Relaxed structures from a DFT study of P on Si's site next to a vacancy of C in SiC (P63mc); 4H polytype, on the quasi-cubic site of C and the quasi-cubic site of Si

They can include metastable forms, forms that only their symmetry keeps from distorting, and reference structures, such as a clean host or a free molecule. Many lattices were held, and may come from another functional. Learned potentials proposed many of the starting structures, and made any amorphous part.

A supercell with the defect (79 C, 1 P and 79 Si atoms, net moment 1 μB), relaxed in HSE06:
159
Lattice="-6.1558 10.6622 0 7.6948 -2.6655 -10.0772 -12.3116 -5.3311 0" pbc="T T T"
Si -1.527 -2.667 -10.076
Si 1.565 -2.695 -10.074
Si -3.073 0.009 -10.074
Si 0.005 0.002 -10.075
Si -1.551 2.701 -10.073
Si 1.533 2.668 -10.076
Si 4.615 2.665 -10.076
Si -0.018 5.331 -10.076
Si 3.068 5.332 -10.076
C -6.155 -5.336 -8.189
C -3.071 -5.329 -8.192
C 1.606 -2.772 -8.183
C -7.701 -2.669 -8.188
C -4.611 -2.663 -8.19
C -1.519 -2.666 -8.187
C 4.635 -2.681 -8.191
C -9.241 0.003 -8.186
C -6.159 0.001 -8.189
C -3.071 0.016 -8.185
C 0.003 0.003 -8.186
C 3.078 -0.011 -8.189
C -10.757 2.675 -8.189
C -7.694 2.665 -8.19
C -4.623 2.669 -8.192
C 1.528 2.673 -8.187
C -1.6 2.776 -8.183
C -6.15 5.324 -8.192
C -0.01 5.355 -8.189
Si -4.611 -6.216 -7.561
Si -6.157 -3.556 -7.566
Si -3.067 -3.553 -7.565
Si 0.02 -3.574 -7.556
Si -7.701 -0.89 -7.561
Si -4.615 -0.881 -7.565
Si -1.536 -0.887 -7.56
Si 1.564 -0.929 -7.556
Si 4.614 -0.903 -7.561
Si -9.231 1.779 -7.557
Si -6.161 1.78 -7.558
Si -3.087 1.802 -7.556
Si -0.024 1.82 -7.555
Si 3.066 1.771 -7.56
Si -7.692 4.437 -7.559
Si 1.522 4.449 -7.557
Si 0.02 7.122 -7.559
Si -4.628 4.432 -7.51
Si -1.634 4.634 -7.494
Si -2.957 6.939 -7.495
C -7.698 -6.227 -5.667
C -9.243 -3.559 -5.668
C -6.16 -3.556 -5.675
C -3.075 -3.555 -5.673
C -10.779 -0.884 -5.661
C -7.699 -0.89 -5.667
C -4.618 -0.885 -5.673
C -1.54 -0.888 -5.668
C 1.537 -0.899 -5.665
C -12.307 1.781 -5.659
C -9.233 1.779 -5.66
C -6.158 1.778 -5.664
C -3.083 1.786 -5.662
C -0.01 1.783 -5.664
C -10.772 4.444 -5.666
C -7.695 4.441 -5.664
C -6.152 7.101 -5.662
C -4.633 4.434 -5.616
C -1.54 4.452 -5.614
C -3.072 7.104 -5.614
Si -6.159 -5.333 -5.052
Si -7.7 -2.669 -5.053
Si -4.616 -2.665 -5.066
Si -3.079 0.006 -5.05
Si -1.534 -2.667 -5.05
Si -12.31 0.008 -5.024
Si -9.235 0.002 -5.04
Si -6.157 0.001 -5.05
Si -0.001 0.001 -5.049
Si 3.076 -0.005 -5.044
Si -13.845 2.665 -5.025
Si -10.769 2.669 -5.037
Si -7.694 2.667 -5.036
Si -4.623 2.661 -5.023
Si -1.543 2.673 -5.032
Si 1.534 2.669 -5.042
Si -9.231 5.333 -5.048
Si -6.163 5.33 -5.023
Si -3.083 5.329 -4.997
Si -4.614 7.991 -5.032
C -9.236 -5.335 -3.153
C -10.773 -2.665 -3.151
C -7.699 -2.671 -3.166
C -4.617 -2.666 -3.185
C -6.154 0 -3.161
C -3.078 0.002 -3.162
C 0 0 -3.156
C -12.316 5.329 -3.164
C -9.231 5.332 -3.159
C -7.693 7.994 -3.162
C -12.307 0.005 -3.135
C -9.231 0.001 -3.148
C -13.846 2.667 -3.137
C -10.768 2.669 -3.145
C -7.694 2.665 -3.143
C -4.618 2.659 -3.135
C -1.54 2.663 -3.141
C -6.161 5.333 -3.135
C -3.082 5.328 -3.117
C -4.621 7.995 -3.142
Si -6.153 -1.783 -2.564
Si -3.08 -1.779 -2.56
Si -10.775 6.224 -2.562
Si -10.773 -4.443 -2.525
Si -7.696 -4.445 -2.531
Si -12.31 -1.777 -2.517
Si -9.23 -1.778 -2.525
Si -13.848 0.89 -2.508
Si -10.766 0.892 -2.513
Si -7.688 0.885 -2.518
Si -4.615 0.883 -2.521
Si -1.539 0.885 -2.523
Si -3.078 3.55 -2.507
Si -15.391 3.553 -2.518
Si -12.307 3.558 -2.518
Si -9.231 3.561 -2.516
Si -6.155 3.554 -2.513
Si -7.698 6.224 -2.52
Si -4.621 6.221 -2.506
Si -6.159 8.886 -2.523
C -6.12 -1.806 -0.674
C -10.78 6.264 -0.672
C -9.273 8.861 -0.669
C -10.771 -4.443 -0.628
C -12.306 -1.78 -0.621
C -9.215 -1.778 -0.626
C -13.846 0.892 -0.614
C -10.761 0.893 -0.617
C -7.674 0.877 -0.614
C -4.612 0.88 -0.623
C -1.544 0.874 -0.625
C -3.076 3.55 -0.614
C -15.394 3.554 -0.622
C -12.303 3.569 -0.621
C -9.233 3.576 -0.613
C -6.153 3.555 -0.617
C -13.851 6.218 -0.631
C -7.7 6.227 -0.622
C -4.621 6.221 -0.613
C -6.171 8.887 -0.624
Si -10.764 -2.667 -0.004
Si -7.68 -2.677 -0.005
Si -12.306 0 0
Si -3.085 -0.016 0
Si 0.001 -0.001 -0.002
Si -13.85 2.672 0
Si -4.616 2.659 0
Si -1.538 2.657 0
Si -15.392 5.329 -0.004
Si -12.313 5.347 -0.003
P -10.781 7.991 -0.009
